Relaxed crystal structures

NdMg5Ni (Cmcm), relaxed in PBEsol:
{"group": "Cmcm", "cell": {"a": 4.445, "b": 9.902, "c": 13.651}, "sites": [["Nd", "4c", 0, 0.1095, 0.25], ["Mg", "4a", 0, 0, 0], ["Mg", "8f", 0, 0.2932, 0.5767], ["Mg", "8f", 0, 0.4024, 0.1419], ["Ni", "4c", 0, 0.8261, 0.25]]}
